Relaxed structures from a DFT study of these cases:
- MoCl5 adsorbed on a full inhibitor layer of thiophene (bound by thiophene → C4H3S* + ½ H2; 3.9 per nm²) on bare TiN(100)
- the reaction MoCl5 → MoCl4* + Cl* at a full inhibitor layer of thiophene (bound by thiophene → C4H3S* + ½ H2; 3.9 per nm²) on bare TiN(100)
- MoCl5 adsorbed on a full inhibitor layer of thiophene (bound by thiophene → C4H3S* + ½ H2; 3.9 per nm²), less one molecule per cell, on bare TiN(100)
- the reaction MoCl5 → MoCl4* + Cl* at a full inhibitor layer of thiophene (bound by thiophene → C4H3S* + ½ H2; 3.9 per nm²), less one molecule per cell, on bare TiN(100)

They can include metastable forms and reference structures, such as a clean host or a free molecule. Learned potentials proposed many of the starting structures, and made any amorphous part.

A slab (C24Cl5H18MoN80S6Ti80, net moment 2.9 μB), relaxed in r2SCAN+rVV10 with the first 80 atoms held:
214
Lattice="13.3585 0 0 0 13.3585 0 0 0 25" pbc="T T F"
N 0 0 6
N 6.679 0 6
Ti 4.676 0.668 6
Ti 11.355 0.668 6
N 2.672 1.336 6
N 9.351 1.336 6
Ti 0.668 2.004 6
Ti 7.347 2.004 6
N 5.343 2.672 6
N 12.023 2.672 6
Ti 3.34 3.34 6
Ti 10.019 3.34 6
N 1.336 4.008 6
N 8.015 4.008 6
Ti 6.011 4.676 6
Ti 12.691 4.676 6
N 4.008 5.343 6
N 10.687 5.343 6
Ti 2.004 6.011 6
Ti 8.683 6.011 6
N 0 6.679 6
N 6.679 6.679 6
Ti 4.676 7.347 6
Ti 11.355 7.347 6
N 2.672 8.015 6
N 9.351 8.015 6
Ti 0.668 8.683 6
Ti 7.347 8.683 6
N 5.343 9.351 6
N 12.023 9.351 6
Ti 3.34 10.019 6
Ti 10.019 10.019 6
N 1.336 10.687 6
N 8.015 10.687 6
Ti 6.011 11.355 6
Ti 12.691 11.355 6
N 4.008 12.023 6
N 10.687 12.023 6
Ti 2.004 12.691 6
Ti 8.683 12.691 6
Ti 0 0 8.112
Ti 6.679 0 8.112
N 4.676 0.668 8.112
N 11.355 0.668 8.112
Ti 2.672 1.336 8.112
Ti 9.351 1.336 8.112
N 0.668 2.004 8.112
N 7.347 2.004 8.112
Ti 5.343 2.672 8.112
Ti 12.023 2.672 8.112
N 3.34 3.34 8.112
N 10.019 3.34 8.112
Ti 1.336 4.008 8.112
Ti 8.015 4.008 8.112
N 6.011 4.676 8.112
N 12.691 4.676 8.112
Ti 4.008 5.343 8.112
Ti 10.687 5.343 8.112
N 2.004 6.011 8.112
N 8.683 6.011 8.112
Ti 0 6.679 8.112
Ti 6.679 6.679 8.112
N 4.676 7.347 8.112
N 11.355 7.347 8.112
Ti 2.672 8.015 8.112
Ti 9.351 8.015 8.112
N 0.668 8.683 8.112
N 7.347 8.683 8.112
Ti 5.343 9.351 8.112
Ti 12.023 9.351 8.112
N 3.34 10.019 8.112
N 10.019 10.019 8.112
Ti 1.336 10.687 8.112
Ti 8.015 10.687 8.112
N 6.011 11.355 8.112
N 12.691 11.355 8.112
Ti 4.008 12.023 8.112
Ti 10.687 12.023 8.112
N 2.004 12.691 8.112
N 8.683 12.691 8.112
N 6.682 0.002 10.241
Ti 4.679 0.69 10.208
N 2.666 1.337 10.241
Ti 0.65 1.994 10.234
Ti 7.351 2.027 10.237
N 5.348 2.677 10.25
Ti 3.356 3.332 10.237
Ti 6.01 4.679 10.24
Ti 12.673 4.66 10.235
N 4.008 5.347 10.249
Ti 2.003 6.016 10.202
Ti 8.668 6.001 10.239
Ti 11.366 7.345 10.215
Ti 4.706 7.354 10.233
N 2.671 8.013 10.249
N 9.346 8.015 10.249
Ti 0.65 8.701 10.236
Ti 7.315 8.668 10.234
N 5.341 9.349 10.241
Ti 3.351 9.995 10.228
Ti 10.025 10.023 10.243
N 1.338 10.687 10.241
N 8.021 10.686 10.246
Ti 6.018 11.326 10.214
Ti 12.687 11.368 10.244
N 4.003 12.021 10.239
Ti 1.972 12.699 10.221
Ti 8.702 12.719 10.229
N 13.354 0 10.26
Ti 11.371 0.684 10.256
N 9.356 1.34 10.259
N 12.023 2.673 10.276
Ti 10.029 3.317 10.252
N 1.336 4.003 10.251
N 8.023 4.009 10.256
N 10.681 5.34 10.263
N 0 6.677 10.251
N 6.681 6.672 10.254
N 12.019 9.358 10.259
N 10.689 12.031 10.261
Ti 6.669 0.013 12.232
N 2.004 6.018 12.239
Ti 9.352 8.015 12.246
Ti 4.017 12.005 12.223
N 4.673 0.627 12.264
N 11.387 0.665 12.336
Ti 2.686 1.335 12.292
N 0.691 2 12.322
N 3.331 3.352 12.322
Ti 1.331 4.032 12.282
Ti 8.02 4.004 12.31
N 5.991 4.667 12.315
N 12.699 4.699 12.316
Ti 3.991 5.353 12.288
N 8.689 6.022 12.285
Ti 0.019 6.696 12.287
N 4.681 7.35 12.344
N 11.36 7.356 12.273
Ti 2.657 8.006 12.278
N 0.671 8.683 12.346
N 7.351 8.667 12.334
Ti 1.332 10.669 12.29
Ti 8.003 10.695 12.282
N 12.679 11.344 12.32
N 6.002 11.39 12.274
Ti 10.692 12.007 12.301
N 2.028 12.692 12.269
N 8.666 12.681 12.297
N 7.337 2.005 12.363
Ti 5.331 2.679 12.45
N 10.014 3.338 12.376
Ti 10.706 5.367 12.364
Ti 5.322 9.338 12.436
Ti 12.016 9.332 12.381
N 3.336 10.013 12.357
N 10.003 10.019 12.355
Ti 0.031 0.009 12.516
Ti 9.328 1.331 12.49
Ti 12.029 2.676 12.512
Ti 6.672 6.685 12.513
C 4.941 2.189 14.514
C 5.61 9.706 14.535
C 9.385 0.886 14.582
C 6.848 6.249 14.619
C 0.437 12.931 14.583
Cl 12.258 2.8 14.757
Cl 10.584 5.813 14.789
Cl 11.934 9.144 14.84
S 1.56 11.61 14.801
S 3.264 1.86 14.87
S 7.289 4.589 14.881
C 3.265 5.429 14.896
S 7.239 10.183 14.884
H 4.097 4.744 15.027
S 1.628 4.862 15.007
C 0.938 6.481 15.03
C 3.298 6.811 14.952
C 2.013 7.396 14.975
H 4.225 7.368 15.013
S 9.744 12.586 14.953
H 1.84 8.461 15.102
C 5.688 1.494 15.441
H 6.774 1.512 15.444
C 4.851 10.04 15.636
H 3.784 9.853 15.687
C 9.499 1.594 15.76
H 9.393 2.671 15.794
C 6.992 6.88 15.841
C 13.191 13.128 15.803
Mo 12.49 6.914 15.943
H 12.463 0.552 15.958
H 6.745 7.921 15.992
C 3.588 0.78 16.173
C 4.935 0.727 16.381
C 6.884 10.867 16.423
C 1.126 11.289 16.432
C 7.749 4.785 16.52
C 10.075 12.863 16.612
H 2.787 0.336 16.745
C 5.563 10.661 16.703
C 0.219 12.225 16.836
C 9.859 0.825 16.901
C 7.481 6.069 16.9
H 1.569 10.488 17.002
H 7.653 11.303 17.041
H 8.095 3.96 17.122
H 5.385 0.163 17.187
H 10.372 12.06 17.27
Cl 12.454 5.092 17.381
Cl 0.046 8.237 17.639
H 5.11 10.941 17.646
H 13.198 12.27 17.85
H 9.97 1.238 17.896
H 7.616 6.421 17.915
